Relaxed point defects in Lu3Al5O12 (Ia-3d)

Each is one defect in a periodic cell, named by the atoms that it adds and removes. Nearby atoms may have rearranged, and its site needn't be the most stable one. Unless it was free, the lattice is the bulk crystal's, which may come from another functional.

One Al vacancy (Al19Lu12O48, atomic moments summing to 0.9 μB), loosely relaxed in r2SCAN:
79
Lattice="5.9488 5.9488 -5.9488 5.9488 5.9488 5.9488 5.9488 -5.9488 -5.9488" pbc="T T T"
Al 11.912 0.042 -11.851
O 11.587 0.661 -10.091
Al 10.477 0.004 -8.905
Al 8.923 2.974 -8.903
O 13.096 2.455 -8.488
O 9.306 1.189 -8.287
Al 11.876 3.019 -7.391
O 8.311 3.357 -7.124
O 7.636 -0.306 -6.607
O 6.571 -4.149 -6.286
O 11.281 1.778 -6.302
O 12.47 4.21 -6.229
Al 8.891 -1.444 -5.994
Lu 8.95 1.515 -5.966
Al 8.951 4.483 -5.913
Lu 14.886 4.463 -5.937
Al 5.98 -0.074 -5.733
O 6.451 1.745 -5.726
O 10.105 -0.33 -5.384
O 7.722 5.581 -5.345
O 13.668 6.303 -5.296
O 8.228 -2.462 -4.756
O 14.283 2.615 -4.772
O 9.581 3.325 -4.743
Al 5.933 2.939 -4.483
Lu 5.975 -3.01 -4.404
Lu 11.924 2.903 -4.435
O 12.241 0.611 -4.172
O 11.598 5.246 -4.15
O 6.304 -0.608 -4.062
O 9.098 7.308 -3.74
O 8.566 1.185 -3.622
O 15.267 4.756 -3.582
O 7.16 3.514 -3.379
O 4.751 2.331 -3.334
O 13.039 8.238 -3.244
Al 8.912 -2.95 -2.995
Lu 10.403 0.024 -2.981
Al 2.991 2.957 -2.967
Al 8.93 2.967 -2.968
Lu 13.453 5.902 -2.985
Lu 7.645 5.989 -2.98
Lu 4.43 -0.007 -2.899
Al 7.462 0.015 -2.91
O 11.18 5.814 -2.903
O 4.728 -2.341 -2.586
O 10.713 2.344 -2.591
O 13.123 3.582 -2.608
O 2.612 1.205 -2.378
O 8.592 -1.174 -2.285
O 9.196 4.65 -2.239
O 6.31 0.633 -1.752
O 5.648 5.309 -1.773
Lu 5.969 3.004 -1.496
Al 11.904 3.009 -1.466
Lu 11.908 9.129 -1.494
O 8.278 2.559 -1.188
O 3.589 3.349 -1.197
O 9.634 8.557 -1.216
O 4.183 -0.331 -0.602
O 10.133 0.367 -0.579
O 7.738 6.323 -0.587
O 11.321 4.199 -0.304
Al 5.947 0.056 -0.025
Al 8.923 1.483 0.031
Lu 8.926 4.466 -0.031
Al 5.965 5.941 -0.018
Al 8.969 7.434 -0.028
Lu 2.977 1.52 0.095
O 5.349 1.778 0.361
O 6.58 4.161 0.385
O 11.284 10.152 0.394
O 10.158 6.287 0.582
O 9.516 2.624 1.224
Al 5.941 2.953 1.51
O 8.542 4.738 2.386
O 4.759 3.668 2.605
Al 7.434 5.963 2.972
O 6.299 5.373 4.189

One Al vacancy (Al19Lu12O48, charge +2, atomic moments summing to 0.9 μB), loosely relaxed in r2SCAN:
79
Lattice="5.9488 5.9488 -5.9488 5.9488 5.9488 5.9488 5.9488 -5.9488 -5.9488" pbc="T T T"
O 11.592 0.669 -10.08
Al 10.46 0.006 -8.907
Al 8.93 2.956 -8.878
O 13.124 2.418 -8.505
O 9.288 1.175 -8.277
Al 11.9 3.014 -7.391
O 8.308 3.364 -7.133
O 7.626 -0.331 -6.605
O 6.573 -4.134 -6.288
O 11.317 1.752 -6.319
O 12.452 4.22 -6.193
Al 8.891 -1.464 -5.979
Lu 8.949 1.498 -5.991
Al 5.961 -5.893 -5.911
Al 8.95 4.478 -5.917
Lu 14.899 4.467 -5.928
Al 5.99 -0.064 -5.711
O 6.477 1.751 -5.696
O 10.104 -0.343 -5.38
O 7.742 5.611 -5.326
O 13.625 6.319 -5.296
O 14.289 2.603 -4.776
O 9.585 3.292 -4.774
O 8.272 -2.545 -4.736
Al 5.98 2.972 -4.465
Lu 5.967 -2.992 -4.417
Lu 11.94 2.857 -4.445
O 12.265 0.596 -4.19
O 6.321 -0.648 -4.061
O 11.401 5.249 -3.963
O 9.16 7.305 -3.709
O 8.565 1.172 -3.623
O 15.245 4.778 -3.599
O 7.231 3.583 -3.351
O 4.786 2.369 -3.322
O 13 8.188 -3.215
Lu 10.418 0.008 -2.989
Al 8.967 2.898 -3.036
Al 3.003 2.965 -2.982
Lu 13.455 5.893 -2.991
Lu 7.51 5.989 -2.99
Al 8.943 -2.909 -2.943
Lu 4.451 0.002 -2.904
Al 7.468 0.002 -2.914
O 10.554 5.724 -2.898
O 4.744 -2.351 -2.581
O 10.726 2.338 -2.616
O 13.116 3.603 -2.63
O 9.486 4.824 -2.511
O 2.629 1.207 -2.375
O 8.589 -1.176 -2.269
O 6.337 0.667 -1.76
O 5.643 5.303 -1.783
Lu 5.976 3.021 -1.481
Al 11.906 3.007 -1.477
Lu 11.933 9.145 -1.467
O 8.395 2.702 -1.218
O 3.587 3.356 -1.21
O 9.653 8.544 -1.21
O 4.19 -0.333 -0.602
O 10.119 0.375 -0.578
O 7.787 6.261 -0.642
O 11.288 4.223 -0.344
Al 5.942 0.067 -0.064
Lu 2.977 1.514 -0.012
Al 8.909 1.502 0.006
Al 5.968 5.923 -0.02
Al 8.977 7.422 -0.03
Lu 8.921 4.465 0.124
O 5.322 1.771 0.367
O 6.587 4.145 0.402
O 11.303 10.174 0.413
O 10.165 6.292 0.627
O 9.497 2.596 1.252
Al 5.934 2.938 1.525
O 8.549 4.729 2.385
O 4.767 3.669 2.625
Al 7.442 5.964 2.978
O 6.306 5.388 4.196

One interstitial Lu atom (Al20Lu13O48, charge +1), loosely relaxed in r2SCAN:
81
Lattice="5.9488 5.9488 -5.9488 5.9488 5.9488 5.9488 5.9488 -5.9488 -5.9488" pbc="T T T"
O 11.536 0.693 -10.073
Al 10.777 -0.786 -9.279
O 13.105 2.637 -8.622
O 9.233 1.332 -8.261
Lu 11.297 1.654 -8.003
O 8.296 3.381 -7.15
O 7.724 -0.313 -6.571
O 6.556 -4.18 -6.338
O 12.586 4.215 -6.198
Al 8.916 -1.481 -6.005
O 11.107 1.68 -5.983
Al 8.959 4.477 -5.96
Lu 8.852 1.529 -5.883
Lu 14.872 4.47 -5.908
Al 11.893 5.994 -5.858
O 6.529 1.838 -5.517
O 7.691 5.565 -5.366
O 10.103 -0.464 -5.25
O 13.668 6.373 -5.313
O 8.314 -2.644 -4.825
O 14.251 2.556 -4.757
O 9.577 3.42 -4.723
Lu 5.983 -2.899 -4.633
Lu 11.905 3.006 -4.495
Al 5.909 3.118 -4.358
O 6.329 -0.596 -4.242
O 12.268 0.559 -4.105
O 11.568 5.392 -4.132
O 15.098 4.714 -3.687
O 8.713 1.218 -3.647
O 9.228 7.095 -3.614
O 4.748 2.173 -3.331
O 7.346 3.372 -3.302
O 13.057 8.338 -3.348
Al 7.456 0.204 -3.168
Lu 4.39 0.05 -3.052
Lu 7.513 5.605 -3.125
Lu 10.428 -0.042 -2.973
Lu 13.456 6.003 -2.957
Al 9.06 2.94 -2.943
Al 10.429 5.976 -2.947
O 4.899 -2.189 -2.624
O 10.75 2.309 -2.626
O 13.112 3.594 -2.627
O 8.37 -1.167 -2.408
O 2.583 1.184 -2.313
O 9.36 4.723 -2.312
Al 6.581 -1.739 -1.966
O 6.314 0.257 -1.832
O 11.543 6.641 -1.769
O 5.548 5.463 -1.667
Lu 5.916 3.104 -1.552
Al 11.921 2.978 -1.535
Lu 11.871 8.92 -1.46
O 3.597 3.36 -1.273
O 8.339 2.592 -1.186
O 9.479 8.593 -1.246
O 7.647 6.334 -0.678
O 4.191 -0.326 -0.595
O 10.111 0.363 -0.617
O 11.306 4.202 -0.425
Al 8.879 7.433 -0.064
Al 11.885 0.011 -0.049
Lu 2.979 1.481 -0.044
Al 8.949 1.508 0.042
Lu 8.899 4.468 -0.025
Al 11.877 6.009 -0.041
Al 5.927 5.89 0.168
O 5.323 1.806 0.277
O 11.194 10.137 0.277
O 6.588 4.164 0.361
O 10.086 6.291 0.551
O 9.57 2.677 1.222
Al 5.917 2.971 1.462
O 8.554 4.764 2.351
O 4.718 3.578 2.612
Al 3 2.928 2.901
Al 8.815 3.032 2.95
Al 8.879 8.862 2.946
Al 7.429 5.923 3.028
O 6.29 5.299 4.184

One interstitial Lu atom (Al20Lu13O48, charge -1), loosely relaxed in r2SCAN:
81
Lattice="5.9488 5.9488 -5.9488 5.9488 5.9488 5.9488 5.9488 -5.9488 -5.9488" pbc="T T T"
O 11.505 0.515 -10.102
Al 10.806 -0.986 -9.314
O 13.059 2.416 -8.54
O 9.034 1.302 -8.177
Lu 11.087 1.482 -8.192
Al 12.28 3.92 -7.822
O 8.249 3.423 -7.129
O 7.7 -0.368 -6.604
O 6.561 -4.129 -6.239
O 12.605 4.267 -6.163
O 11.187 1.709 -6.129
Al 8.923 -1.475 -6.01
Lu 14.877 4.472 -5.955
Al 8.976 4.467 -5.942
Lu 8.799 1.49 -5.837
O 6.545 1.877 -5.623
O 10.103 -0.408 -5.299
O 7.737 5.582 -5.341
O 13.692 6.404 -5.274
O 8.322 -2.583 -4.761
O 14.201 2.533 -4.773
O 9.581 3.335 -4.742
Lu 6.045 -2.636 -4.548
Lu 11.9 2.975 -4.512
O 6.295 -0.389 -4.384
Al 5.927 3.026 -4.374
O 11.547 5.385 -4.17
O 12.271 0.561 -4.143
O 15.085 4.669 -3.678
O 8.582 1.1 -3.568
O 9.223 7.121 -3.591
O 4.675 2.115 -3.432
O 13.047 8.391 -3.359
O 7.363 3.39 -3.336
Lu 7.527 5.671 -3.056
Lu 4.525 -0.008 -2.967
Lu 10.392 -0.029 -2.971
Lu 13.428 5.945 -2.982
Al 10.429 5.983 -2.981
Al 8.936 8.901 -2.974
Al 7.345 -0.074 -2.95
Al 9.025 2.871 -2.935
O 4.658 -2.407 -2.572
O 10.742 2.276 -2.633
O 13.087 3.543 -2.63
O 9.372 4.72 -2.367
O 8.636 -1.212 -2.282
O 2.585 1.169 -2.268
O 11.555 6.657 -1.827
O 6.393 0.836 -1.708
O 5.555 5.405 -1.704
Lu 5.956 2.986 -1.57
Al 11.9 2.948 -1.507
Lu 11.883 8.968 -1.479
O 3.587 3.336 -1.26
O 8.427 2.643 -1.158
O 9.508 8.544 -1.218
O 7.676 6.263 -0.667
O 4.229 -0.35 -0.611
O 10.138 0.39 -0.592
O 11.28 4.215 -0.456
Al 11.853 6.062 -0.108
Al 8.864 7.409 -0.055
Al 11.894 0.034 -0.014
Lu 2.978 1.495 -0.008
Lu 8.925 4.468 0.001
Al 5.987 0.117 0.051
Al 8.979 1.523 0.062
Al 5.945 5.904 0.106
O 6.569 4.151 0.334
O 11.209 10.138 0.295
O 5.243 1.815 0.379
O 10.082 6.288 0.488
O 9.589 2.66 1.262
Al 5.902 3.003 1.467
O 8.57 4.79 2.342
O 4.722 3.592 2.614
Al 8.869 8.811 2.935
Al 8.783 3.053 2.982
Al 7.44 5.942 3.008
O 6.296 5.354 4.192

One interstitial Lu atom (Al20Lu13O48, atomic moments summing to 0.6 μB), loosely relaxed in r2SCAN:
81
Lattice="5.9488 5.9488 -5.9488 5.9488 5.9488 5.9488 5.9488 -5.9488 -5.9488" pbc="T T T"
O 11.563 0.483 -10.105
Al 10.837 -1.016 -9.453
O 13.07 2.369 -8.54
O 9.018 1.3 -8.179
Lu 11.059 1.447 -8.204
Al 12.28 3.885 -7.833
O 8.242 3.431 -7.129
O 7.699 -0.388 -6.612
O 6.566 -4.112 -6.247
O 12.602 4.248 -6.176
O 11.185 1.682 -6.15
Al 5.979 -5.883 -5.962
Al 8.924 -1.482 -6.01
Lu 8.812 1.48 -5.858
Al 8.972 4.474 -5.942
Lu 14.847 4.473 -5.943
O 6.561 1.843 -5.672
O 10.104 -0.408 -5.311
O 7.759 5.613 -5.334
O 13.689 6.392 -5.285
O 14.196 2.54 -4.763
O 8.328 -2.58 -4.75
O 9.548 3.328 -4.741
Lu 6.06 -2.611 -4.546
Lu 11.884 2.962 -4.518
O 6.282 -0.371 -4.389
Al 5.976 2.882 -4.406
O 11.552 5.361 -4.182
O 12.262 0.556 -4.13
O 15.104 4.659 -3.662
O 8.536 1.131 -3.572
O 9.273 7.151 -3.579
O 4.694 2.183 -3.399
O 7.267 3.491 -3.342
O 13.035 8.392 -3.345
Al 7.339 -0.09 -2.954
Lu 4.519 -0.005 -2.972
Lu 10.379 0.002 -2.964
Al 8.978 2.906 -2.95
Lu 7.591 5.811 -3.015
Lu 13.43 5.937 -2.979
Al 10.451 5.972 -2.992
Al 8.955 8.924 -2.97
O 4.66 -2.431 -2.579
O 10.709 2.29 -2.63
O 13.072 3.543 -2.637
O 9.358 4.735 -2.377
O 8.641 -1.2 -2.274
O 2.593 1.165 -2.279
O 5.583 5.333 -1.805
O 11.558 6.65 -1.835
O 6.374 0.821 -1.72
Lu 5.954 2.972 -1.517
Al 11.88 2.956 -1.511
Lu 11.888 8.984 -1.487
O 3.585 3.321 -1.25
O 8.392 2.648 -1.17
O 9.532 8.572 -1.195
O 7.674 6.274 -0.662
O 4.234 -0.356 -0.62
O 10.15 0.372 -0.565
O 11.26 4.221 -0.457
Al 11.851 6.036 -0.13
Al 5.982 0.102 0.046
Lu 2.995 1.498 -0.007
Al 8.972 1.52 0.048
Lu 8.926 4.472 0.009
Al 8.866 7.422 -0.046
Al 5.946 5.894 0.109
O 6.567 4.156 0.339
O 5.261 1.812 0.382
O 10.083 6.305 0.505
O 11.233 10.152 0.501
O 9.584 2.65 1.255
Al 5.899 3.009 1.477
O 8.568 4.786 2.343
O 4.73 3.617 2.622
Al 8.779 3.05 2.981
Al 7.434 5.932 3.021
Al 8.846 8.822 2.951
O 6.286 5.338 4.219
